Relaxed crystal structures

Th3SbO6 (R3m), relaxed in r2SCAN+rVV10:
{"group": "R3m", "cell": {"a": 3.93, "c": 74.815}, "sites": [["Th", "3a", 0, 0, 0], ["Th", "3a", 0, 0, 0.3762], ["Th", "3a", 0, 0, 0.753], ["Th", "3a", 0, 0, 0.1297], ["Th", "3a", 0, 0, 0.5064], ["Th", "3a", 0, 0, 0.8827], ["O", "3a", 0, 0, 0.3443], ["O", "3a", 0, 0, 0.7203], ["O", "3a", 0, 0, 0.0971], ["O", "3a", 0, 0, 0.4737], ["O", "3a", 0, 0, 0.8507], ["O", "3a", 0, 0, 0.2262], ["O", "3a", 0, 0, 0.6564], ["O", "3a", 0, 0, 0.0317], ["O", "3a", 0, 0, 0.4087], ["O", "3a", 0, 0, 0.7853], ["O", "3a", 0, 0, 0.1621], ["O", "3a", 0, 0, 0.5382], ["Sb", "3a", 0, 0, 0.9312], ["Sb", "3a", 0, 0, 0.2868]]}

Th3SbN3F3 (R3m), relaxed in r2SCAN+rVV10:
{"group": "R3m", "cell": {"a": 3.993, "c": 76.56}, "sites": [["Th", "3a", 0, 0, 0], ["Th", "3a", 0, 0, 0.3714], ["Th", "3a", 0, 0, 0.7547], ["Th", "3a", 0, 0, 0.1263], ["Th", "3a", 0, 0, 0.5095], ["Th", "3a", 0, 0, 0.881], ["N", "3a", 0, 0, 0.3408], ["N", "3a", 0, 0, 0.0953], ["N", "3a", 0, 0, 0.8503], ["N", "3a", 0, 0, 0.0305], ["N", "3a", 0, 0, 0.7855], ["N", "3a", 0, 0, 0.5401], ["F", "3a", 0, 0, 0.7204], ["F", "3a", 0, 0, 0.4753], ["F", "3a", 0, 0, 0.2294], ["F", "3a", 0, 0, 0.6515], ["F", "3a", 0, 0, 0.4054], ["F", "3a", 0, 0, 0.1603], ["Sb", "3a", 0, 0, 0.9308], ["Sb", "3a", 0, 0, 0.2855]]}

Th3SbN3F3 (R3m), relaxed in r2SCAN+rVV10:
{"group": "R3m", "cell": {"a": 3.99, "c": 79.332}, "sites": [["Th", "3a", 0, 0, 0], ["Th", "3a", 0, 0, 0.3701], ["Th", "3a", 0, 0, 0.7516], ["Th", "3a", 0, 0, 0.122], ["Th", "3a", 0, 0, 0.5035], ["Th", "3a", 0, 0, 0.8736], ["N", "3a", 0, 0, 0.3406], ["N", "3a", 0, 0, 0.0921], ["N", "3a", 0, 0, 0.844], ["N", "3a", 0, 0, 0.0295], ["N", "3a", 0, 0, 0.7815], ["N", "3a", 0, 0, 0.533], ["F", "3a", 0, 0, 0.7186], ["F", "3a", 0, 0, 0.4705], ["F", "3a", 0, 0, 0.2217], ["F", "3a", 0, 0, 0.652], ["F", "3a", 0, 0, 0.403], ["F", "3a", 0, 0, 0.1548], ["Sb", "3a", 0, 0, 0.9213], ["Sb", "3a", 0, 0, 0.6087]]}

La3SbO3F3 (R3m), relaxed in r2SCAN+rVV10:
{"group": "R3m", "cell": {"a": 4.027, "c": 76.387}, "sites": [["La", "3a", 0, 0, 0], ["La", "3a", 0, 0, 0.3729], ["La", "3a", 0, 0, 0.7545], ["La", "3a", 0, 0, 0.1277], ["La", "3a", 0, 0, 0.5093], ["La", "3a", 0, 0, 0.8822], ["O", "3a", 0, 0, 0.3418], ["O", "3a", 0, 0, 0.0961], ["O", "3a", 0, 0, 0.851], ["O", "3a", 0, 0, 0.0311], ["O", "3a", 0, 0, 0.786], ["O", "3a", 0, 0, 0.5404], ["F", "3a", 0, 0, 0.7205], ["F", "3a", 0, 0, 0.4752], ["F", "3a", 0, 0, 0.2294], ["F", "3a", 0, 0, 0.6528], ["F", "3a", 0, 0, 0.4068], ["F", "3a", 0, 0, 0.1615], ["Sb", "3a", 0, 0, 0.932], ["Sb", "3a", 0, 0, 0.2866]]}

Ac3SbO3F3 (R3m), relaxed in r2SCAN+rVV10:
{"group": "R3m", "cell": {"a": 4.163, "c": 77.993}, "sites": [["Ac", "3a", 0, 0, 0], ["Ac", "3a", 0, 0, 0.3738], ["Ac", "3a", 0, 0, 0.756], ["Ac", "3a", 0, 0, 0.1301], ["Ac", "3a", 0, 0, 0.5122], ["Ac", "3a", 0, 0, 0.8861], ["O", "3a", 0, 0, 0.3421], ["O", "3a", 0, 0, 0.0979], ["O", "3a", 0, 0, 0.8542], ["O", "3a", 0, 0, 0.0316], ["O", "3a", 0, 0, 0.788], ["O", "3a", 0, 0, 0.5439], ["F", "3a", 0, 0, 0.7215], ["F", "3a", 0, 0, 0.4777], ["F", "3a", 0, 0, 0.2332], ["F", "3a", 0, 0, 0.6529], ["F", "3a", 0, 0, 0.4081], ["F", "3a", 0, 0, 0.1643], ["Sb", "3a", 0, 0, 0.9355], ["Sb", "3a", 0, 0, 0.2891]]}

YSbOI (R3m), relaxed in r2SCAN:
{"group": "R3m", "cell": {"a": 3.97, "c": 49.619}, "sites": [["Y", "3a", 0, 0, 0], ["Y", "3a", 0, 0, 0.7223], ["O", "3a", 0, 0, 0.6775], ["O", "3a", 0, 0, 0.0448], ["I", "3a", 0, 0, 0.4324], ["I", "3a", 0, 0, 0.2899], ["Sb", "3a", 0, 0, 0.8437], ["Sb", "3a", 0, 0, 0.5438]]}

La3SbO4(OH) (R3m), relaxed in r2SCAN:
{"group": "R3m", "cell": {"a": 3.967, "c": 78.283}, "sites": [["La", "3a", 0, 0, 0], ["La", "3a", 0, 0, 0.7061], ["La", "3a", 0, 0, 0.0775], ["La", "3a", 0, 0, 0.7836], ["La", "3a", 0, 0, 0.155], ["La", "3a", 0, 0, 0.8611], ["O", "3a", 0, 0, 0.6752], ["O", "3a", 0, 0, 0.031], ["O", "3a", 0, 0, 0.3918], ["O", "3a", 0, 0, 0.7525], ["O", "3a", 0, 0, 0.1086], ["O", "3a", 0, 0, 0.4693], ["O", "3a", 0, 0, 0.8301], ["O", "3a", 0, 0, 0.1859], ["O", "3a", 0, 0, 0.3165], ["O", "3a", 0, 0, 0.5445], ["H", "3a", 0, 0, 0.3043], ["H", "3a", 0, 0, 0.5568], ["Sb", "3a", 0, 0, 0.9196], ["Sb", "3a", 0, 0, 0.6075]]}

La3SbO4(OH) (R3m), relaxed in r2SCAN+rVV10:
{"group": "R3m", "cell": {"a": 3.958, "c": 76.207}, "sites": [["La", "3a", 0, 0, 0], ["La", "3a", 0, 0, 0.7071], ["La", "3a", 0, 0, 0.079], ["La", "3a", 0, 0, 0.786], ["La", "3a", 0, 0, 0.158], ["La", "3a", 0, 0, 0.8651], ["O", "3a", 0, 0, 0.6754], ["O", "3a", 0, 0, 0.0317], ["O", "3a", 0, 0, 0.393], ["O", "3a", 0, 0, 0.7541], ["O", "3a", 0, 0, 0.1108], ["O", "3a", 0, 0, 0.4719], ["O", "3a", 0, 0, 0.8332], ["O", "3a", 0, 0, 0.1895], ["O", "3a", 0, 0, 0.3162], ["O", "3a", 0, 0, 0.5487], ["H", "3a", 0, 0, 0.3036], ["H", "3a", 0, 0, 0.5613], ["Sb", "3a", 0, 0, 0.9215], ["Sb", "3a", 0, 0, 0.6101]]}
